Relaxed crystal structures

CdSnBi2 (P-4m2), relaxed in r2SCAN+rVV10:
{"group": "P-4m2", "cell": {"a": 4.713, "c": 5.462}, "sites": [["Cd", "1a", 0, 0, 0], ["Sn", "1b", 0.5, 0.5, 0], ["Bi", "2g", 0, 0.5, 0.3596]]}

SrSn2Bi2 (R-3m), relaxed in r2SCAN+rVV10:
{"group": "R-3m", "cell": {"a": 4.574, "c": 27.914}, "sites": [["Sr", "3a", 0, 0, 0], ["Sn", "6c", 0, 0, 0.2028], ["Bi", "6c", 0, 0, 0.4099]]}

NaSnBi3 (R3m), relaxed in r2SCAN+rVV10:
{"group": "R3m", "cell": {"a": 4.473, "c": 28.707}, "sites": [["Na", "3a", 0, 0, 0], ["Bi", "3a", 0, 0, 0.4037], ["Sn", "3a", 0, 0, 0.7893], ["Bi", "3a", 0, 0, 0.2001], ["Bi", "3a", 0, 0, 0.5907]]}

LiSnBi3 (R-3m), relaxed in r2SCAN+rVV10:
{"group": "R-3m", "cell": {"a": 4.567, "c": 50.893}, "sites": [["Li", "6c", 0, 0, 0.3512], ["Bi", "6c", 0, 0, 0.706], ["Sn", "6c", 0, 0, 0.0697], ["Bi", "6c", 0, 0, 0.4457], ["Bi", "6c", 0, 0, 0.8104]]}

LiSnBi2Sb (R-3m), relaxed in r2SCAN+rVV10:
{"group": "R-3m", "cell": {"a": 4.504, "c": 51.007}, "sites": [["Li", "6c", 0, 0, 0.3504], ["Sb", "6c", 0, 0, 0.7052], ["Sn", "6c", 0, 0, 0.0674], ["Bi", "6c", 0, 0, 0.4446], ["Bi", "6c", 0, 0, 0.8097]]}

Li2PbSnBi4Sb2 (R3m), relaxed in r2SCAN+rVV10:
{"group": "R3m", "cell": {"a": 4.525, "c": 51.587}, "sites": [["Li", "3a", 0, 0, 0.3509], ["Li", "3a", 0, 0, 0.6497], ["Sb", "3a", 0, 0, 0.7056], ["Sb", "3a", 0, 0, 0.2967], ["Sn", "3a", 0, 0, 0.0673], ["Pb", "3a", 0, 0, 0.9331], ["Bi", "3a", 0, 0, 0.4439], ["Bi", "3a", 0, 0, 0.5527], ["Bi", "3a", 0, 0, 0.8084], ["Bi", "3a", 0, 0, 0.1883]]}

Mg2SnBi4 (R3m), relaxed in r2SCAN:
{"group": "R3m", "cell": {"a": 4.735, "c": 34.276}, "sites": [["Mg", "3a", 0, 0, 0.3605], ["Mg", "3a", 0, 0, 0.6367], ["Bi", "3a", 0, 0, 0.7271], ["Sn", "3a", 0, 0, 0.111], ["Bi", "3a", 0, 0, 0.4987], ["Bi", "3a", 0, 0, 0.8788], ["Bi", "3a", 0, 0, 0.275]]}

Li2PbSnBi6 (R3m), relaxed in r2SCAN+rVV10:
{"group": "R3m", "cell": {"a": 4.587, "c": 51.465}, "sites": [["Li", "3a", 0, 0, 0.3517], ["Li", "3a", 0, 0, 0.6488], ["Bi", "3a", 0, 0, 0.7063], ["Bi", "3a", 0, 0, 0.296], ["Sn", "3a", 0, 0, 0.0694], ["Pb", "3a", 0, 0, 0.9311], ["Bi", "3a", 0, 0, 0.4452], ["Bi", "3a", 0, 0, 0.552], ["Bi", "3a", 0, 0, 0.8091], ["Bi", "3a", 0, 0, 0.1882]]}

LiSnBi3 (P21/m), relaxed in r2SCAN+rVV10:
{"group": "P2_1/m", "cell": {"a": 4.786, "b": 4.571, "c": 13.353, "beta": 87.23}, "sites": [["Li", "2e", 0.294, 0.25, -0.0005], ["Bi", "2e", 0.7699, 0.25, 0.1443], ["Bi", "2e", 0.6345, 0.25, 0.3751], ["Bi", "2e", 0.8004, 0.25, 0.6231], ["Sn", "2e", 0.7968, 0.25, 0.8505]]}

NaSnBi3 (P21/m), relaxed in r2SCAN:
{"group": "P2_1/m", "cell": {"a": 5.179, "b": 4.583, "c": 13.961, "beta": 82.28}, "sites": [["Na", "2e", 0.2195, 0.25, -0.003], ["Bi", "2e", 0.6223, 0.25, 0.1718], ["Bi", "2e", 0.6703, 0.25, 0.3876], ["Bi", "2e", 0.9292, 0.25, 0.6268], ["Sn", "2e", 0.764, 0.25, 0.8374]]}

LiSnBi3 (R3m), relaxed in r2SCAN:
{"group": "R3m", "cell": {"a": 4.48, "c": 26.915}, "sites": [["Li", "3a", 0, 0, 0], ["Bi", "3a", 0, 0, 0.3889], ["Sn", "3a", 0, 0, 0.7799], ["Bi", "3a", 0, 0, 0.1982], ["Bi", "3a", 0, 0, 0.5936]]}

Li2PbSnBi5Sb (R3m), relaxed in r2SCAN+rVV10:
{"group": "R3m", "cell": {"a": 4.554, "c": 51.465}, "sites": [["Li", "3a", 0, 0, 0.352], ["Li", "3a", 0, 0, 0.6501], ["Sb", "3a", 0, 0, 0.7054], ["Bi", "3a", 0, 0, 0.2958], ["Sn", "3a", 0, 0, 0.0672], ["Pb", "3a", 0, 0, 0.9309], ["Bi", "3a", 0, 0, 0.4435], ["Bi", "3a", 0, 0, 0.5514], ["Bi", "3a", 0, 0, 0.8078], ["Bi", "3a", 0, 0, 0.1872]]}

NaLiPbSnBi6 (R3m), relaxed in r2SCAN+rVV10:
{"group": "R3m", "cell": {"a": 4.613, "c": 51.227}, "sites": [["Na", "3a", 0, 0, 0.0057], ["Li", "3a", 0, 0, 0.6419], ["Bi", "3a", 0, 0, 0.7082], ["Bi", "3a", 0, 0, 0.2975], ["Sn", "3a", 0, 0, 0.0707], ["Pb", "3a", 0, 0, 0.9298], ["Bi", "3a", 0, 0, 0.4463], ["Bi", "3a", 0, 0, 0.5523], ["Bi", "3a", 0, 0, 0.8104], ["Bi", "3a", 0, 0, 0.1884]]}

NaLiPbSnBi6 (P3m1), relaxed in r2SCAN+rVV10:
{"group": "P3m1", "cell": {"a": 4.546, "c": 36.319}, "sites": [["Li", "1b", "1/3", "2/3", 0.0248], ["Li", "1c", "2/3", "1/3", 0.9736], ["Bi", "1c", "2/3", "1/3", 0.0524], ["Pb", "1a", 0, 0, 0.0979], ["Bi", "1b", "1/3", "2/3", 0.1633], ["Bi", "1c", "2/3", "1/3", 0.2074], ["Bi", "1a", 0, 0, 0.2725], ["Bi", "1b", "1/3", "2/3", 0.317], ["Sn", "1c", "2/3", "1/3", 0.3783], ["Bi", "1a", 0, 0, 0.419], ["Na", "1b", "1/3", "2/3", 0.4712], ["Bi", "1c", "2/3", "1/3", 0.5311], ["Bi", "1a", 0, 0, 0.5755], ["Sn", "1b", "1/3", "2/3", 0.6362], ["Bi", "1c", "2/3", "1/3", 0.677], ["Na", "1a", 0, 0, 0.7292], ["Bi", "1b", "1/3", "2/3", 0.7899], ["Bi", "1c", "2/3", "1/3", 0.8334], ["Pb", "1a", 0, 0, 0.8987], ["Bi", "1b", "1/3", "2/3", 0.9431]]}

NaLiPbSnBi6 (P21/m), relaxed in r2SCAN+rVV10:
{"group": "P2_1/m", "cell": {"a": 4.924, "b": 4.61, "c": 27.366, "beta": 83.86}, "sites": [["Li", "2e", 0.2138, 0.25, 0], ["Na", "2e", 0.2218, 0.25, 0.5002], ["Bi", "2e", 0.6909, 0.25, 0.0684], ["Bi", "2e", 0.7179, 0.25, 0.183], ["Bi", "2e", 0.8945, 0.25, 0.3065], ["Sn", "2e", 0.7556, 0.25, 0.4148], ["Bi", "2e", 0.654, 0.25, 0.5842], ["Bi", "2e", 0.6889, 0.25, 0.6963], ["Bi", "2e", 0.8708, 0.25, 0.812], ["Pb", "2e", 0.754, 0.25, 0.9248]]}
